Relaxed surfaces of In5Te3 (Cmcm)

Miller indices refer to the conventional cell with roughly a = 11.5 Å, b = 8.8 Å, c = 9.8 Å. A slab's termination, or an adsorbate's site, needn't be the most stable one. Unless it was free, the lattice is the bulk crystal's, which may come from another functional.

A (110) slab (20 In and 12 Te atoms), relaxed in r2SCAN+rVV10 with the first 12 atoms held:
32
Lattice="7.1359 0 0 0 9.5963 0 0 0 28.3027" pbc="T T F"
Te 3.581 0 12.078
Te 3.581 4.798 12.078
In 6.95 5.426 12.74
In 6.95 8.969 12.74
Te 0.169 2.399 13.198
In 4.582 7.197 14.082
In 4.372 2.399 14.221
Te 1.649 7.197 15.105
In 2.004 0.627 15.562
In 2.004 4.171 15.562
Te 5.374 0 16.224
Te 5.374 4.798 16.224
In 0.351 7.197 7.314
Te 3.446 7.197 8.201
In 3.84 0.548 8.871
In 3.84 4.25 8.871
Te 7.096 4.843 9.385
Te 7.096 9.551 9.385
In 5.375 7.197 10.521
In 1.852 2.399 10.591
In 5.505 2.399 10.77
In 1.791 7.197 10.821
In 0.028 2.399 17.482
In 3.449 7.197 17.532
In 7.103 7.197 17.712
In 3.579 2.399 17.782
Te 1.859 0.045 18.918
Te 1.859 4.753 18.918
In 5.115 5.346 19.432
In 5.115 9.048 19.432
Te 5.508 2.399 20.102
In 1.468 2.399 20.988

A (201) slab (30 In and 18 Te atoms), relaxed in r2SCAN+rVV10 with the first 18 atoms held:
48
Lattice="8.7491 0 0 -4.3745 11.1298 0 0 0 28.3005" pbc="T T F"
Te 4.375 6.561 11.409
In -2.197 8.978 12.031
Te 1.207 3.35 12.139
In 4.248 3.35 12.139
In 2.178 8.851 12.247
Te 4.375 0.138 12.869
In -1.786 4.877 13.036
In 1.786 5.959 13.672
Te 4.375 10.698 13.839
In 6.571 1.985 14.461
Te -1.207 7.487 14.569
In 4.501 7.487 14.569
In 2.197 1.858 14.677
Te 4.375 4.275 15.3
In 1.786 9.014 15.467
In -1.786 10.096 16.102
Te 0 3.706 16.27
In 2.178 6.122 16.892
In 6.6 0.996 6.931
In 0.387 6.436 7.262
Te -2.758 7.242 7.378
Te -0.058 3.191 7.742
In 1.713 0.761 8.01
Te 4.257 2.406 8.637
In 3.184 7.211 8.58
In -1.579 9.133 9.123
Te 2.926 10.111 9.379
In 2.074 4.513 9.512
In 6.454 5.345 9.634
In 0.3 11.085 10.026
Te 0.113 6.948 10.423
In 7.116 2.585 10.462
In 0.763 0.519 11.027
In 6.515 5.599 16.921
Te 5.609 0.777 17.046
In -0.133 0.589 17.621
Te 4.55 8.55 17.646
In 2.714 1.951 17.852
Te 0.288 7.99 18.782
In -0.038 4.41 19.375
Te 3.002 4.67 19.373
In 5.785 3.011 19.455
In 1.116 10.539 19.619
In -2.398 6.767 19.792
In 3.077 7.592 20.379
In -2.968 9.753 20.535
Te 7.85 0.618 20.614
Te 3.424 0.915 20.703

A (111) slab (40 In and 24 Te atoms), relaxed in r2SCAN+rVV10 with the first 20 atoms held:
64
Lattice="11.9586 0 0 -2.1152 14.1141 0 0 0 25.5574" pbc="T T F"
Te 4.506 0.665 10.878
Te 3.449 7.722 10.878
In 11.107 0.06 11.222
In 10.05 7.117 11.222
In 7.736 4.556 12.779
In 6.679 11.613 12.779
Te 2.379 3.951 13.123
Te 1.321 11.008 13.123
In 1.992 0.486 13.293
In 11.403 2.499 13.347
In 4.901 6.04 13.334
In 0.935 7.543 13.293
In 10.345 9.556 13.347
In 3.844 13.098 13.334
In 5.321 2.511 13.484
In 4.264 9.568 13.484
Te 8.357 1.242 13.683
Te 7.299 8.299 13.683
Te 10.377 5.311 14.177
Te 9.319 12.368 14.177
In 5.286 5.578 6.582
Te 6.384 10.687 6.762
Te 6.567 2.75 7.064
In -0.737 11.02 7.204
In 4.259 12.969 7.162
In 9.124 8.738 7.257
In 9.578 1.849 7.621
In 3.991 1.189 7.717
In 9.513 5.072 7.665
In 2.89 7.74 7.747
Te -1.659 13.877 7.727
Te -0.164 7.208 8.039
In 8.033 12.34 8.314
Te 2.988 4.299 8.517
Te 1.97 11.107 8.611
Te 7.1 6.742 8.924
In 6.266 9.507 9.594
Te 5.963 13.761 9.663
In 6.774 2.675 9.934
Te 9.278 10.367 10.041
Te 9.637 3.517 10.377
In 5.112 5.107 10.41
In 1.761 2.249 10.495
In 0.935 5.612 10.471
In 0.654 9.126 10.457
In -0.056 12.72 10.482
In 4.197 11.342 10.77
Te 4.213 0.551 15.476
Te 3.317 7.637 15.546
Te 5.107 11.615 15.7
Te 6.238 4.5 15.777
In 2.696 3.292 16.043
In 1.617 10.628 16.144
In 8.498 6.801 16.177
In 7.391 13.757 16.181
Te 0.22 1.748 16.32
Te -0.92 8.815 16.353
In 7.046 1.58 16.532
In 0.484 6.065 16.479
In 6.169 8.899 16.492
In -0.668 13.055 16.567
In 9.626 3.594 16.689
In 8.804 10.827 16.9
In 4.112 5.482 17.717

A (311) slab (40 In and 24 Te atoms), relaxed in r2SCAN+rVV10 with the first 28 atoms held:
64
Lattice="11.9586 0 0 4.5002 12.1813 0 0 0 27.9894" pbc="T T F"
In 2.828 4.161 11.494
In 4.356 7.749 11.605
In 7.977 1.797 11.662
In 10.234 7.871 11.67
Te 2.502 0.737 12.006
Te 11.149 11.001 12.044
Te 5.469 5.155 12.734
Te 13.28 7.072 12.696
In 11.952 4.094 13.078
In 14.195 10.201 13.071
In 8.114 10.323 13.135
In 5.142 1.73 13.246
In 7.686 7.135 13.544
Te 10.499 1.177 13.669
Te 5.172 9.429 14.321
In 7.985 3.471 14.446
In 10.529 8.876 14.744
In 7.557 0.283 14.854
In 1.476 0.405 14.919
In 3.719 6.512 14.912
Te 2.391 3.535 15.293
Te 10.202 5.452 15.255
Te 9.022 11.787 15.945
Te 13.169 9.87 15.983
In 5.437 2.735 16.32
In 7.694 8.809 16.327
In 11.314 2.857 16.385
In 12.842 6.445 16.495
In 3.579 3.784 7.189
In 6.314 0.65 7.626
In 9.268 3.771 7.924
Te 12.441 4.069 7.989
In 8.583 6.823 8.479
Te 3.773 6.589 8.711
Te 11.342 8.351 8.807
Te 9.079 0.743 9.048
In 4.494 9.695 9.044
Te 5.048 2.545 9.691
In 13.074 6.298 9.695
In 6.394 5.137 9.774
In 8.968 11.379 9.812
In 13.443 10.092 10.07
In 11.658 2.577 10.36
Te 7.263 8.8 10.405
Te 9.451 4.741 10.951
In 16.245 11.921 11.252
In 15.885 10.866 16.737
Te 6.22 5.866 17.039
Te 8.408 1.807 17.584
In 4.013 8.03 17.63
In 2.228 0.514 17.919
In 9.277 5.469 18.216
In 11.203 11.409 18.177
In 2.597 4.308 18.294
Te 10.623 8.061 18.299
In 11.177 0.912 18.946
Te 6.592 9.863 18.941
Te 4.329 2.256 19.182
Te 11.898 4.017 19.278
In 7.088 3.783 19.51
Te 3.23 6.537 20
In 6.403 6.836 20.065
In 9.357 9.957 20.363
In 12.092 6.822 20.8

A (221) slab (40 In and 24 Te atoms), relaxed in r2SCAN+rVV10 with the first 30 atoms held:
64
Lattice="7.1359 0 0 1.7724 20.3994 0 0 0 29.1026" pbc="T T F"
Te 7.146 11.669 11.624
In 6.95 2.069 11.811
In 1.889 8.972 12.033
In 5.441 8.91 12.207
In 6.145 19.12 12.178
Te 3.581 6.218 12.601
In 3.777 16.998 12.84
In 6.95 5.403 13.011
Te 7.146 16.184 13.25
In 5.286 13.492 13.644
In 4.582 3.282 13.673
In 1.703 13.429 13.818
In 3.777 20.332 14.04
Te 3.581 10.732 14.227
Te 7.305 8.096 14.467
Te 1.649 2.935 14.636
Te 5.374 0.299 14.876
In 6.95 11.098 15.062
In 1.889 18.001 15.285
In 4.372 7.749 15.429
In 5.441 17.938 15.458
Te 3.581 15.246 15.853
In 2.004 5.627 16.091
In 6.95 14.432 16.263
Te 5.374 4.813 16.502
In 3.513 2.121 16.896
In 4.582 12.31 16.925
In 7.066 2.058 17.069
In 2.004 8.961 17.292
Te 3.581 19.761 17.479
In 7.602 5.468 7.331
In 4.294 1.798 8.135
Te 3.522 4.842 8.166
In 7.648 19.313 8.416
Te 7.155 2.613 8.589
In 3.649 20.377 8.933
In 2.314 16.735 9.436
Te 5.273 17.684 9.422
In 3.813 7.636 9.707
Te 7.138 7.067 10.031
In 5.486 4.517 10.357
In 6.626 15 10.44
In 1.9 4.292 10.694
In 3.937 11.33 11
Te 3.583 1.601 11.136
Te 3.447 14.379 11.337
Te 1.878 19.322 11.3
Te 1.713 12.108 17.803
Te 7.28 17.051 17.766
Te 5.372 9.429 17.967
In 6.79 20.1 18.103
In 7.054 6.739 18.408
In 3.469 6.513 18.745
In 4.101 16.43 18.663
Te 1.817 3.964 19.071
In 5.142 3.395 19.396
Te 5.454 13.746 19.681
In 1.277 14.695 19.666
In 7.078 11.053 20.17
Te 1.8 8.417 20.513
In 3.079 12.117 20.687
Te 5.432 6.189 20.937
In 4.66 9.232 20.967
In 1.352 5.563 21.771

A (112) slab (30 In and 18 Te atoms), relaxed in r2SCAN+rVV10 with the first 20 atoms held:
48
Lattice="7.1359 0 0 -3.5911 16.8287 0 0 0 26.279" pbc="T T F"
In 1.889 1.231 11.121
In -0.078 9.659 11.112
In 5.441 1.08 11.226
In 3.475 9.507 11.217
In 3.777 3.852 11.458
Te 0.01 3.666 12.351
Te 1.783 12.081 12.351
In -1.587 12.982 12.489
Te 3.714 15.935 12.596
In -0.781 6.794 13.1
In 0.781 15.095 13.179
Te 3.422 5.954 13.683
In 1.587 8.906 13.79
Te 3.581 1.394 13.928
Te -1.783 9.808 13.928
In -0.185 1.208 14.821
In 5.286 3.98 15.053
In 3.661 12.382 15.062
In 1.703 3.829 15.158
In 0.078 12.23 15.167
In 3.588 7.171 7.407
In 0.813 16.735 7.4
In -1.154 9.159 7.771
Te 1.628 4.834 8.012
Te 1.775 9.358 8.487
Te -0.014 0.881 8.603
In 3.314 2.547 8.592
In 6.239 3.919 9.267
In 1.406 12.786 9.388
Te -1.851 11.535 9.684
In 3.945 14.881 9.671
Te 5.3 7.002 10.037
Te -0.116 15.553 10.1
In 1.498 6.789 10.487
In -1.498 15.099 15.792
Te 0.116 6.336 16.179
Te 1.836 14.887 16.242
In 3.19 7.007 16.608
Te 1.851 10.353 16.595
In -1.406 9.102 16.891
In 4.488 1.141 17.012
In 0.277 2.513 17.687
Te 3.605 4.179 17.676
Te -1.775 12.53 17.792
Te 1.963 0.225 18.267
In 1.154 12.73 18.508
In -0.813 5.153 18.879
In 3.548 14.717 18.872

A (001) slab (20 In and 12 Te atoms), relaxed in r2SCAN+rVV10 with the first 16 atoms held:
32
Lattice="7.1359 0 0 -1.7724 6.9122 0 0 0 31.7609" pbc="T T F"
In 3.777 4.867 11.968
Te 5.353 1.383 12.596
Te 0.01 5.529 12.596
In 1.587 2.045 13.223
In 3.475 0.084 14.995
In -0.781 3.387 14.995
Te 3.422 4.41 14.995
In 5.286 6.812 14.995
In 1.587 2.045 16.766
Te 5.353 1.383 17.394
Te 0.01 5.529 17.394
In 3.777 4.867 18.021
In 0.078 0.1 19.793
Te 1.942 2.502 19.793
In 6.145 3.525 19.793
In 1.889 6.828 19.793
In 1.223 1.576 7.197
Te 5.368 1.285 8.165
In 3.735 4.814 8.206
Te -0.089 5.519 8.165
Te 1.887 2.432 10.198
In 0.065 0.083 10.31
In 6.097 3.455 10.286
In 1.832 6.764 10.286
In 3.86 4.975 21.794
Te 5.318 1.369 22.226
Te 0.005 5.492 22.226
In 1.999 2.576 23.043
In 3.452 0.061 24.45
In 0.123 0.158 24.517
In -0.798 3.359 24.45
Te 3.568 4.599 24.903

A (101) slab (30 In and 18 Te atoms), relaxed in r2SCAN+rVV10 with the first 20 atoms held:
48
Lattice="8.7491 0 0 0 14.8062 0 0 0 25.4642" pbc="T T F"
In 2.197 2.613 10.824
In 2.178 10.017 10.824
In 6.571 2.423 10.986
In 6.552 9.826 10.986
In 6.16 6.626 11.383
In 6.963 14.029 11.383
Te 0 4.501 12.368
Te 4.375 11.904 12.368
Te 1.207 0.371 12.732
In 4.248 0.371 12.732
In 0.127 7.774 12.732
Te 3.167 7.774 12.732
Te 4.375 3.645 13.097
Te 0 11.048 13.097
In 6.963 1.52 14.081
In 6.16 8.923 14.081
In 6.552 5.723 14.478
In 6.571 13.126 14.478
In 2.178 5.532 14.64
In 2.197 12.936 14.64
In 6.507 7.243 7.359
In 6.616 14.647 7.359
In 3.124 2.995 7.924
In 1.251 10.398 7.924
Te 0.054 1.392 8.823
Te 4.32 8.795 8.823
Te 5.756 4.626 9.002
Te 7.368 12.029 9.002
In 0.166 4.796 9.274
In 4.209 12.199 9.274
Te 4.389 0.544 9.486
Te 8.735 7.947 9.486
In 2.97 6.298 9.921
In 1.404 13.701 9.921
In 1.404 1.848 15.543
In 2.97 9.251 15.543
Te 4.389 0.199 15.979
Te 8.735 7.602 15.979
In 4.209 3.35 16.19
In 0.166 10.753 16.19
Te 7.368 3.52 16.463
Te 5.756 10.923 16.463
Te 4.32 6.754 16.642
Te 0.054 14.157 16.642
In 1.251 5.151 17.54
In 3.124 12.554 17.54
In 6.616 0.902 18.105
In 6.507 8.306 18.105

A (021) slab (30 In and 18 Te atoms), relaxed in r2SCAN+rVV10 with the first 20 atoms held:
48
Lattice="11.2755 0 0 5.6377 10.5463 0 0 0 27.5323" pbc="T T F"
Te 5.638 7.787 11.673
Te 9.019 5.103 11.776
Te 13.532 5.103 11.776
Te 5.638 2.419 11.879
In 11.275 0.234 12.401
In 2.694 2.009 12.78
In 8.582 2.009 12.78
In 11.275 7.233 12.886
In 5.638 4.933 13.661
Te 9.019 9.469 13.766
Te 13.532 9.469 13.766
In 11.275 3.458 13.871
In 5.638 1.158 14.646
In 8.331 6.383 14.752
In 14.22 6.383 14.752
In 5.638 8.157 15.131
Te 11.275 5.972 15.653
Te 3.381 3.288 15.756
Te 7.894 3.288 15.756
Te 11.275 0.605 15.86
In 11.275 1.235 7.298
Te 11.275 4.238 7.904
In 5.638 9.085 8.795
In 2.924 3.734 8.983
In 8.352 3.734 8.983
Te 2.203 0.785 9.675
Te 9.073 0.785 9.675
In 11.275 6.646 9.834
In 5.638 5.041 10.027
In 11.275 2.915 10.667
In 8.549 8.308 10.856
In 14.002 8.308 10.856
In 11.275 9.994 11.252
In 11.275 9.036 16.308
In 5.638 5.224 16.727
In 2.793 0.151 16.957
In 8.483 0.151 16.957
Te 8.015 7.7 17.632
Te 14.536 7.7 17.632
In 5.638 1.709 17.837
In 11.275 2.801 18.057
In 8.791 4.688 18.509
In 13.76 4.688 18.509
In 5.638 7.494 19.242
Te 2.224 1.34 19.687
Te 9.051 1.34 19.687
Te 5.638 4.655 19.653
In 5.638 10.229 19.928

A (010) slab (30 In and 18 Te atoms), relaxed in r2SCAN+rVV10 with the first 22 atoms held:
48
Lattice="9.5963 0 0 0 11.2755 0 0 0 27.4636" pbc="T T F"
In 7.197 5.638 11.418
Te 0 3.381 11.545
Te 4.798 3.381 11.545
Te 0 7.894 11.545
Te 4.798 7.894 11.545
In 2.399 5.638 11.671
Te 7.197 0 12.752
In 0.627 0 13.33
In 4.171 0 13.33
In 2.399 2.694 13.722
In 7.197 2.944 13.741
In 7.197 8.331 13.741
In 2.399 8.582 13.722
In 5.426 5.638 14.133
In 8.969 5.638 14.133
Te 2.399 5.638 14.712
In 7.197 0 15.792
Te 0 2.256 15.919
Te 4.798 2.256 15.919
Te 0 9.019 15.919
Te 4.798 9.019 15.919
In 2.399 0 16.046
In 2.399 11.226 7.092
Te 0.216 8.919 7.297
Te 4.582 8.919 7.297
Te 7.197 5.458 8.448
In 7.197 8.374 8.739
In 0.584 6.052 8.895
In 4.214 6.052 8.895
In 2.399 3.142 9.4
In 2.399 8.567 9.426
In 5.389 10.616 9.819
In 9.005 10.616 9.819
In 7.197 1.988 10.013
Te 2.399 0.111 10.331
Te 7.197 5.527 17.132
In 2.399 3.649 17.45
In 0.591 6.297 17.644
In 4.207 6.297 17.644
In 7.197 8.347 18.038
In 7.197 2.496 18.064
In 5.382 10.862 18.569
In 9.013 10.862 18.569
In 2.399 8.539 18.724
Te 2.399 0.18 19.016
Te 5.014 7.994 20.166
Te 9.381 7.994 20.166
In 7.197 5.687 20.371
